Relaxed structures: RbMgSb

In RbMgSb, a fraction x of the Rb atoms was replaced by Ag. Every composition used one cell of 12 atoms with 4 of these sites, and the atoms and the lattice relaxed.

RbMgSb (P4/nmm), relaxed in MS-B86bl (VASP):
{"group": "P4/nmm", "origin": 2, "cell": {"a": 4.943, "c": 8.827}, "sites": [["Mg", "2a", 0.25, 0.75, 0], ["Rb", "2c", 0.25, 0.25, 0.653], ["Sb", "2c", 0.25, 0.25, 0.1854]]}

Rb3AgMg4Sb4 (I4mm), relaxed in PBEsol (our DFT code):
{"group": "I4mm", "cell": {"a": 6.632, "c": 17.511}, "sites": [["Ag", "2a", 0, 0, 0.8494], ["Mg", "8c", 0.244, 0.244, 0.2571], ["Rb", "2a", 0, 0, 0.4372], ["Rb", "4b", 0, 0.5, 0.0728], ["Sb", "2a", 0, 0, 0.1593], ["Sb", "2a", 0, 0, 0.6637], ["Sb", "4b", 0, 0.5, 0.3581]]}

Rb3AgMg4Sb4 (I4mm), relaxed in MS-B86bl (VASP):
{"group": "I4mm", "cell": {"a": 6.792, "c": 18.129}, "sites": [["Ag", "2a", 0, 0, 0.8421], ["Mg", "8c", 0.243, 0.243, 0.258], ["Rb", "2a", 0, 0, 0.4344], ["Rb", "4b", 0, 0.5, 0.0749], ["Sb", "2a", 0, 0, 0.1636], ["Sb", "2a", 0, 0, 0.6687], ["Sb", "4b", 0, 0.5, 0.3547]]}

RbAgMg2Sb2 (P4mm), relaxed in r2SCAN (our DFT code):
{"group": "P4mm", "cell": {"a": 4.542, "c": 9.179}, "sites": [["Ag", "1b", 0.5, 0.5, 0.2315], ["Mg", "2c", 0, 0.5, 0.0259], ["Rb", "1a", 0, 0, 0.6365], ["Sb", "1a", 0, 0, 0.2398], ["Sb", "1b", 0.5, 0.5, 0.8403]]}

RbAgMg2Sb2 (P4mm), relaxed in PBEsol (our DFT code):
{"group": "P4mm", "cell": {"a": 4.473, "c": 9.149}, "sites": [["Ag", "1b", 0.5, 0.5, 0.2304], ["Mg", "2c", 0, 0.5, 0.0258], ["Rb", "1a", 0, 0, 0.6373], ["Sb", "1a", 0, 0, 0.2446], ["Sb", "1b", 0.5, 0.5, 0.836]]}

RbAgMg2Sb2 (P4mm), relaxed in MS-B86bl (VASP):
{"group": "P4mm", "cell": {"a": 4.552, "c": 9.449}, "sites": [["Ag", "1b", 0.5, 0.5, 0.2249], ["Mg", "2c", 0, 0.5, 0.0271], ["Rb", "1a", 0, 0, 0.6373], ["Sb", "1a", 0, 0, 0.24], ["Sb", "1b", 0.5, 0.5, 0.8436]]}

RbAg3Mg4Sb4 (I4mm), unstable to distortion according to a learned potential, relaxed in PBEsol (our DFT code):
{"group": "I4mm", "cell": {"a": 6.117, "c": 19.169}, "sites": [["Ag", "2a", 0, 0, 0.1581], ["Ag", "4b", 0, 0.5, 0.3584], ["Mg", "8c", 0.2451, 0.2451, 0.7577], ["Rb", "2a", 0, 0, 0.5518], ["Sb", "2a", 0, 0, 0.3625], ["Sb", "2a", 0, 0, 0.8671], ["Sb", "4b", 0, 0.5, 0.1566]]}

RbAg3Mg4Sb4 (I4mm), unstable to distortion according to a learned potential, relaxed in MS-B86bl (VASP):
{"group": "I4mm", "cell": {"a": 6.199, "c": 20.12}, "sites": [["Ag", "2a", 0, 0, 0.1634], ["Ag", "4b", 0, 0.5, 0.3543], ["Mg", "8c", 0.2452, 0.2452, 0.7581], ["Rb", "2a", 0, 0, 0.5513], ["Sb", "2a", 0, 0, 0.3593], ["Sb", "2a", 0, 0, 0.8626], ["Sb", "4b", 0, 0.5, 0.1613]]}

AgMgSb (P4/nmm), relaxed in r2SCAN (our DFT code):
{"group": "P4/nmm", "origin": 2, "cell": {"a": 4.448, "c": 6.836}, "sites": [["Ag", "2c", 0.25, 0.25, 0.7043], ["Mg", "2a", 0.25, 0.75, 0], ["Sb", "2c", 0.25, 0.25, 0.2835]]}

AgMgSb (P4/nmm), relaxed in PBEsol (our DFT code):
{"group": "P4/nmm", "origin": 2, "cell": {"a": 4.373, "c": 6.778}, "sites": [["Ag", "2c", 0.25, 0.25, 0.7157], ["Mg", "2a", 0.25, 0.75, 0], ["Sb", "2c", 0.25, 0.25, 0.299]]}

AgMgSb (P4/nmm), relaxed in MS-B86bl (VASP):
{"group": "P4/nmm", "origin": 2, "cell": {"a": 4.408, "c": 6.844}, "sites": [["Ag", "2c", 0.25, 0.25, 0.7158], ["Mg", "2a", 0.25, 0.75, 0], ["Sb", "2c", 0.25, 0.25, 0.3008]]}
